Relaxed structures: P-62m Pd2Si(10-10) on P42/mnm SnO2(110)

2 cells of Pd2Si(10-10) on 2 of SnO2(110), with [1-210] along [001]; the film is strained by −0.9% and −3.8% in the plane and +3.3% along its normal. The learned potential PET-MAD placed the film on the substrate, for up to three pairs of terminations. DFT then relaxed up to 6 Å on each side of the interface, with the rest of the substrate held and the rest of the film rigid, and the same atoms of each slab alone.

The interface (48 O, 36 Pd, 18 Si and 24 Sn atoms), relaxed in r2SCAN+rVV10:
126
Lattice="6.4097 0 0 0 6.7203 0 0 0 50.4" pbc="T T F"
O 3.204 0 6.958
O 6.409 0 6.958
O 1.602 2.111 8.131
O 4.807 2.111 8.131
O 1.602 4.6 8.129
O 4.806 4.6 8.129
Sn 1.602 6.716 8.124
Sn 4.807 6.716 8.124
Sn 3.204 3.356 8.394
Sn 6.409 3.356 8.394
O 0.001 6.716 9.571
O 3.206 6.716 9.571
O -0.001 3.359 10.387
O 3.204 3.359 10.387
Sn 0 6.718 11.618
Sn 3.205 6.718 11.618
O 1.603 1.313 11.664
O 4.807 1.313 11.664
Sn 1.602 3.358 11.707
Sn 4.807 3.358 11.707
O 1.602 5.403 11.666
O 4.807 5.403 11.666
O 0 3.36 12.963
O 3.205 3.36 12.963
O 0 0 13.711
O 3.205 0 13.711
Sn 1.602 0 15.018
Sn 4.807 0 15.018
O 1.602 2.054 15.018
O 4.807 2.054 15.018
Sn 0 3.36 15.018
Sn 3.205 3.36 15.018
O 1.602 4.666 15.018
O 4.807 4.666 15.018
O 0 0 16.324
O 3.205 0 16.324
O 0 3.36 17.072
O 3.205 3.36 17.072
Sn 0 0 18.378
Sn 3.205 0 18.378
O 1.602 1.306 18.378
O 4.807 1.306 18.378
Sn 1.602 3.36 18.378
Sn 4.807 3.36 18.378
O 1.602 5.414 18.378
O 4.807 5.414 18.378
O 0 3.36 19.684
O 3.205 3.36 19.684
O 0 0 20.432
O 3.205 0 20.432
O 1.592 2.055 21.732
O 4.804 2.055 21.739
Sn 3.197 3.36 21.687
Sn 6.404 3.36 21.708
O 1.592 4.666 21.731
O 4.804 4.666 21.738
Sn 1.608 0 21.753
Sn 4.793 0 21.767
O 0.003 0 23.063
O 3.185 0 23.117
O 3.18 3.361 23.698
O 6.402 3.361 23.764
Sn 1.615 3.361 24.986
Sn 4.759 3.361 24.986
Sn 6.374 0.001 25.105
O 4.804 1.331 25.079
O 4.804 5.392 25.08
O 1.566 1.328 25.173
O 1.566 5.395 25.173
Sn 3.203 0.001 25.274
O 3.195 3.361 26.284
O 6.372 3.361 26.367
Pd 1.765 1.545 27.798
Pd 1.765 5.178 27.798
Si 0.003 0.001 27.977
Si 0.005 3.361 28.041
Pd 4.056 0.002 28.058
Pd 3.975 3.361 28.345
Pd 5.77 1.639 29.64
Pd 5.77 5.084 29.639
Si 3.288 1.628 29.796
Si 3.288 5.095 29.796
Pd 1.57 3.361 29.961
Pd 1.557 0.001 30.055
Pd 4.201 0.001 31.349
Pd 4.215 3.362 31.313
Si 0.114 3.361 31.849
Si 0.089 0 31.88
Pd 2.126 1.702 32.185
Pd 2.126 5.02 32.185
Pd 5.212 1.682 33.383
Pd 5.212 5.042 33.383
Si 3.313 0 33.711
Si 3.313 3.36 33.711
Pd 0.947 0.001 34.08
Pd 0.947 3.361 34.08
Si 0.116 1.679 35.638
Pd 2.605 1.671 35.637
Pd 4.811 3.356 35.639
Si 0.116 5.04 35.638
Pd 2.605 5.031 35.637
Pd 4.811 6.716 35.639
Pd 0.948 0.001 37.195
Pd 0.948 3.361 37.195
Si 3.313 0.002 37.567
Si 3.313 3.362 37.567
Pd 5.214 1.682 37.895
Pd 5.214 5.042 37.895
Pd 2.063 1.68 39.104
Pd 2.063 5.04 39.104
Si 0.108 0.005 39.462
Si 0.108 3.365 39.462
Pd 4.174 0.002 39.873
Pd 4.174 3.362 39.873
Pd 1.637 0.001 41.304
Pd 1.637 3.361 41.304
Si 3.344 1.681 41.485
Pd 5.788 1.681 41.473
Si 3.344 5.042 41.485
Pd 5.788 5.041 41.473
Pd 4.09 0.002 43.043
Pd 4.09 3.362 43.043
Si 0.064 0.001 43.225
Si 0.064 3.361 43.225
Pd 1.718 1.681 43.521
Pd 1.718 5.041 43.521

The strained slab of P-62m Pd2Si(10-10) alone (36 Pd and 18 Si atoms), relaxed in r2SCAN+rVV10:
54
Lattice="6.4097 0 0 0 6.7203 0 0 0 28.8" pbc="T T F"
Pd 1.57 1.68 6.562
Pd 1.643 5.04 6.555
Si 6.364 3.423 6.814
Si 6.365 6.658 6.815
Pd 3.996 3.419 7.013
Pd 3.996 6.661 7.014
Si 3.226 1.681 8.491
Pd 5.704 1.681 8.457
Si 3.236 5.04 8.614
Pd 5.704 5.04 8.656
Pd 1.522 3.362 8.756
Pd 1.523 6.719 8.756
Pd 4.106 0.054 10.139
Pd 4.106 3.307 10.139
Si 0.029 0.015 10.601
Si 0.029 3.349 10.601
Pd 1.986 1.681 10.937
Pd 2.053 5.04 10.952
Pd 5.136 1.681 12.151
Pd 5.136 5.042 12.151
Si 3.237 -0.001 12.479
Si 3.237 3.36 12.479
Pd 0.871 0 12.848
Pd 0.871 3.36 12.848
Si 0.04 1.679 14.406
Pd 2.529 1.67 14.405
Pd 4.735 3.355 14.407
Si 0.04 5.039 14.406
Pd 2.529 5.03 14.405
Pd 4.735 6.715 14.407
Pd 0.872 0 15.963
Pd 0.872 3.36 15.963
Si 3.237 0.001 16.335
Si 3.237 3.361 16.335
Pd 5.138 1.681 16.663
Pd 5.138 5.041 16.663
Pd 1.987 1.679 17.873
Pd 1.987 5.04 17.873
Si 0.032 0.004 18.23
Si 0.032 3.365 18.23
Pd 4.098 0.001 18.641
Pd 4.098 3.361 18.641
Pd 1.561 0 20.072
Pd 1.561 3.36 20.072
Pd 5.712 1.68 20.241
Pd 5.712 5.04 20.241
Si 3.267 1.681 20.253
Si 3.267 5.041 20.253
Pd 4.014 0.001 21.811
Pd 4.014 3.361 21.811
Si 6.397 0 21.993
Si 6.397 3.361 21.993
Pd 1.642 1.68 22.289
Pd 1.642 5.04 22.289

The interface (48 O, 36 Pd, 18 Si and 24 Sn atoms), relaxed in r2SCAN+rVV10:
126
Lattice="6.4097 0 0 0 6.7203 0 0 0 50.4" pbc="T T F"
O 3.204 0 6.882
O 6.409 0 6.882
Sn 1.602 6.716 8.047
Sn 4.807 6.716 8.047
O 1.602 2.111 8.055
O 4.807 2.111 8.055
O 1.602 4.6 8.053
O 4.806 4.6 8.053
Sn 3.204 3.356 8.318
Sn 6.409 3.356 8.318
O 0.001 6.716 9.495
O 3.206 6.716 9.495
O -0.001 3.359 10.311
O 3.204 3.359 10.311
Sn 0 6.718 11.541
Sn 3.205 6.718 11.541
O 1.603 1.313 11.588
O 4.807 1.313 11.588
Sn 1.602 3.358 11.631
Sn 4.807 3.358 11.631
O 1.602 5.403 11.589
O 4.807 5.403 11.589
O 0 3.36 12.887
O 3.205 3.36 12.887
O 0 0 13.635
O 3.205 0 13.635
Sn 1.602 0 14.941
Sn 4.807 0 14.941
O 1.602 2.054 14.941
O 4.807 2.054 14.941
Sn 0 3.36 14.941
Sn 3.205 3.36 14.941
O 1.602 4.666 14.941
O 4.807 4.666 14.941
O 0 0 16.248
O 3.205 0 16.248
O 0 3.36 16.995
O 3.205 3.36 16.995
Sn 0 0 18.302
Sn 3.205 0 18.302
O 1.602 1.306 18.302
O 4.807 1.306 18.302
Sn 1.602 3.36 18.302
Sn 4.807 3.36 18.302
O 1.602 5.414 18.302
O 4.807 5.414 18.302
O 0 3.36 19.608
O 3.205 3.36 19.608
O 0 0 20.356
O 3.205 0 20.356
Sn 0.005 3.361 21.638
Sn 3.21 3.36 21.615
Sn 1.613 0 21.684
Sn 4.802 0 21.673
O 1.603 2.054 21.661
O 4.816 2.055 21.66
O 1.604 4.667 21.66
O 4.816 4.666 21.66
O 3.219 0 23.027
O 6.406 0 22.988
O 3.22 3.361 23.629
O 0.009 3.362 23.698
Sn 1.652 3.361 24.936
Sn 4.787 3.361 24.918
Sn 0.021 0.001 25.031
O 1.606 1.328 25.015
O 1.605 5.394 25.015
O 4.823 1.325 25.084
O 4.824 5.397 25.085
Sn 3.206 0.001 25.154
O 3.223 3.36 26.23
O 0.022 3.361 26.289
Si 6.353 0.001 27.823
Pd 4.581 1.535 27.835
Pd 4.581 5.187 27.835
Pd 2.319 0.001 27.903
Si 6.332 3.361 27.952
Pd 2.488 3.361 28.351
Pd 0.623 1.639 29.397
Pd 0.623 5.083 29.397
Si 3.036 1.542 29.766
Si 3.037 5.179 29.766
Pd 4.916 3.361 30.084
Pd 4.961 0.001 30.204
Pd 1.652 0.001 31.397
Pd 1.604 3.361 31.379
Si 6.16 1.712 31.734
Si 6.16 5.009 31.734
Pd 3.789 1.701 32.073
Pd 3.789 5.021 32.073
Si 2.962 0.004 33.637
Pd 1.246 1.68 33.637
Si 2.962 3.364 33.637
Pd 5.45 3.355 33.635
Pd 1.246 5.04 33.637
Pd 5.45 6.715 33.635
Pd 3.793 1.685 35.193
Pd 3.793 5.045 35.193
Si 6.158 1.686 35.566
Si 6.158 5.046 35.566
Pd 1.649 0.006 35.894
Pd 1.649 3.367 35.894
Pd 4.852 0.007 37.167
Pd 4.852 3.367 37.167
Si 2.954 1.685 37.495
Si 2.954 5.045 37.495
Pd 0.587 1.686 37.864
Pd 0.587 5.046 37.864
Pd 2.267 0.006 39.378
Si 6.157 0.007 39.381
Pd 4.444 1.687 39.431
Pd 2.267 3.366 39.378
Si 6.157 3.367 39.381
Pd 4.444 5.047 39.431
Pd 0.62 1.686 40.892
Pd 0.62 5.046 40.892
Si 2.961 1.694 41.384
Si 2.961 5.054 41.384
Pd 4.904 0.007 41.65
Pd 4.904 3.367 41.65
Pd 1.48 0.002 42.948
Pd 1.48 3.362 42.948
Si 6.093 1.688 43.148
Si 6.093 5.048 43.148
Pd 3.748 1.685 43.571
Pd 3.748 5.045 43.571

The strained slab of P-62m Pd2Si(10-10) alone (36 Pd and 18 Si atoms), relaxed in r2SCAN+rVV10:
54
Lattice="6.4097 0 0 0 6.7203 0 0 0 28.8" pbc="T T F"
Pd 4.673 1.679 6.506
Pd 4.673 5.04 6.506
Si 6.349 3.359 6.598
Si 6.349 6.719 6.598
Pd 2.4 -0.001 6.87
Pd 2.4 3.36 6.87
Pd 0.65 1.679 8.147
Pd 0.65 5.04 8.147
Si 3.084 1.679 8.46
Si 3.084 5.04 8.46
Pd 4.939 3.359 8.805
Pd 4.939 6.719 8.805
Pd 1.684 3.359 10.104
Pd 1.684 6.719 10.104
Si 6.205 1.68 10.427
Si 6.205 5.04 10.427
Pd 3.841 1.679 10.775
Pd 3.841 5.039 10.775
Si 3.007 0.002 12.333
Pd 1.292 1.678 12.334
Si 3.007 3.362 12.333
Pd 5.496 3.353 12.332
Pd 1.292 5.039 12.334
Pd 5.496 6.714 12.332
Pd 3.839 1.683 13.889
Pd 3.839 5.043 13.889
Si 6.204 1.684 14.262
Si 6.204 5.045 14.262
Pd 1.695 0.005 14.59
Pd 1.695 3.365 14.59
Pd 4.897 0.005 15.864
Pd 4.897 3.365 15.864
Si 2.999 1.683 16.192
Si 2.999 5.043 16.192
Pd 0.633 1.684 16.561
Pd 0.633 5.044 16.561
Pd 2.312 0.004 18.074
Si 6.203 0.005 18.078
Pd 4.49 1.685 18.128
Pd 2.312 3.364 18.074
Si 6.203 3.365 18.078
Pd 4.49 5.045 18.128
Pd 0.666 1.685 19.589
Pd 0.666 5.045 19.589
Si 3.007 1.692 20.08
Si 3.007 5.052 20.08
Pd 4.949 0.006 20.346
Pd 4.949 3.366 20.346
Pd 1.525 0 21.644
Pd 1.525 3.361 21.644
Si 6.138 1.686 21.845
Si 6.138 5.046 21.845
Pd 3.793 1.683 22.267
Pd 3.793 5.043 22.267

The interface (48 O, 36 Pd, 18 Si and 24 Sn atoms), relaxed in r2SCAN+rVV10:
126
Lattice="6.4097 0 0 0 6.7203 0 0 0 50.4" pbc="T T F"
O 3.204 0 6.916
O 6.409 0 6.916
O 1.602 2.111 8.089
O 4.807 2.111 8.089
O 1.602 4.6 8.086
O 4.806 4.6 8.086
Sn 1.602 6.716 8.081
Sn 4.807 6.716 8.081
Sn 3.204 3.356 8.352
Sn 6.409 3.356 8.352
O 0.001 6.716 9.529
O 3.206 6.716 9.529
O -0.001 3.359 10.345
O 3.204 3.359 10.345
O 1.603 1.313 11.622
O 4.807 1.313 11.622
O 1.602 5.403 11.623
O 4.807 5.403 11.623
Sn 0 6.718 11.575
Sn 3.205 6.718 11.575
Sn 1.602 3.358 11.665
Sn 4.807 3.358 11.665
O 0 3.36 12.921
O 3.205 3.36 12.921
O 0 0 13.669
O 3.205 0 13.669
Sn 1.602 0 14.975
Sn 4.807 0 14.975
O 1.602 2.054 14.975
O 4.807 2.054 14.975
Sn 0 3.36 14.975
Sn 3.205 3.36 14.975
O 1.602 4.666 14.975
O 4.807 4.666 14.975
O 0 0 16.281
O 3.205 0 16.281
O 0 3.36 17.029
O 3.205 3.36 17.029
Sn 0 0 18.335
Sn 3.205 0 18.335
O 1.602 1.306 18.335
O 4.807 1.306 18.335
Sn 1.602 3.36 18.335
Sn 4.807 3.36 18.335
O 1.602 5.414 18.335
O 4.807 5.414 18.335
O 0 3.36 19.642
O 3.205 3.36 19.642
O 0 0 20.39
O 3.205 0 20.39
Sn 1.599 0 21.715
Sn 4.803 0.001 21.706
O 1.603 2.058 21.713
O 4.796 2.057 21.7
Sn 3.201 3.366 21.674
Sn 6.402 3.365 21.654
O 1.602 4.667 21.682
O 4.797 4.669 21.67
O 3.203 6.693 23.03
O 6.395 6.708 23.038
O 3.205 3.416 23.739
O 6.384 3.426 23.667
Sn 1.565 3.383 24.95
O 1.607 1.355 24.97
O 4.767 1.352 25.012
Sn 4.817 3.393 24.983
Sn 3.179 0.03 25.104
Sn 6.383 0.055 25.12
O 1.587 5.417 25.099
O 4.787 5.43 25.168
O 6.396 3.238 26.227
O 3.202 3.415 26.389
Pd 0.932 0.091 27.716
Si 3.269 0.307 27.979
Si 3.279 3.601 28.064
Pd 0.767 3.824 28.081
Pd 5.116 1.789 28.221
Pd 4.941 5.426 28.167
Pd 2.299 1.915 29.578
Pd 2.337 5.356 29.661
Si 0.406 0.289 29.995
Pd 4.485 3.629 30.316
Si 0.429 3.667 30.252
Pd 4.493 0.275 30.409
Pd 1.961 0.294 31.931
Si 3.693 1.956 31.93
Pd 6.163 1.965 31.917
Si 3.684 5.323 31.933
Pd 6.169 5.322 31.947
Pd 2.015 3.63 31.971
Pd 4.531 0.281 33.496
Pd 4.531 3.641 33.496
Si 0.487 0.282 33.868
Si 0.487 3.642 33.868
Pd 2.388 1.962 34.196
Pd 2.388 5.322 34.196
Pd 5.59 1.962 35.47
Pd 5.59 5.323 35.47
Si 3.692 0.281 35.798
Si 3.692 3.641 35.798
Pd 1.325 0.281 36.167
Pd 1.325 3.641 36.167
Pd 5.189 0.276 37.726
Si 0.495 1.96 37.725
Pd 2.984 1.951 37.724
Pd 5.189 3.636 37.726
Si 0.495 5.32 37.725
Pd 2.984 5.311 37.724
Pd 1.321 0.277 39.284
Pd 1.321 3.637 39.284
Si 3.692 0.28 39.63
Si 3.692 3.64 39.63
Pd 5.578 1.957 39.945
Pd 5.578 5.317 39.945
Pd 2.407 1.956 41.231
Pd 2.407 5.316 41.231
Si 0.55 0.279 41.601
Si 0.55 3.639 41.601
Pd 4.555 0.277 41.909
Pd 4.555 3.637 41.909
Pd 6.305 1.958 43.221
Pd 6.305 5.318 43.221
Pd 2.166 0.277 43.527
Si 3.832 1.956 43.46
Pd 2.166 3.637 43.527
Si 3.832 5.317 43.46

The strained slab of P-62m Pd2Si(10-10) alone (36 Pd and 18 Si atoms), relaxed in r2SCAN+rVV10:
54
Lattice="6.4097 0 0 0 6.7203 0 0 0 28.8" pbc="T T F"
Pd 1.268 0.184 6.517
Pd 1.266 3.778 6.519
Si 3.594 0.468 6.966
Si 3.594 3.494 6.966
Pd 5.525 1.979 7.113
Pd 5.302 5.344 7.178
Pd 2.526 5.341 8.401
Pd 2.197 1.981 8.501
Si 0.42 0.196 8.684
Si 0.42 3.767 8.686
Pd 4.499 0.422 9.219
Pd 4.5 3.54 9.217
Pd 1.881 0.237 10.668
Pd 1.882 3.726 10.669
Si 3.649 5.341 10.656
Pd 6.08 5.341 10.671
Si 3.534 1.982 10.756
Pd 6.168 1.982 10.838
Pd 4.426 0.301 12.241
Pd 4.426 3.661 12.241
Si 0.381 0.302 12.614
Si 0.381 3.662 12.614
Pd 2.282 1.983 12.942
Pd 2.282 5.343 12.942
Pd 5.485 1.983 14.215
Pd 5.485 5.343 14.215
Si 3.587 0.301 14.543
Si 3.587 3.661 14.543
Pd 1.22 0.302 14.912
Pd 1.22 3.662 14.912
Pd 5.084 0.296 16.471
Si 0.39 1.98 16.471
Pd 2.878 1.971 16.469
Pd 5.084 3.657 16.471
Si 0.39 5.34 16.471
Pd 2.878 5.332 16.469
Pd 1.216 0.297 18.03
Pd 1.216 3.658 18.03
Si 3.587 0.301 18.375
Si 3.587 3.661 18.375
Pd 5.473 1.977 18.69
Pd 5.473 5.338 18.69
Pd 2.302 1.977 19.976
Pd 2.302 5.337 19.976
Si 0.445 0.3 20.346
Si 0.445 3.66 20.346
Pd 4.45 0.297 20.654
Pd 4.45 3.658 20.654
Pd 6.199 1.978 21.966
Pd 6.199 5.339 21.966
Si 3.727 1.977 22.206
Si 3.727 5.337 22.206
Pd 2.06 0.297 22.272
Pd 2.06 3.658 22.272
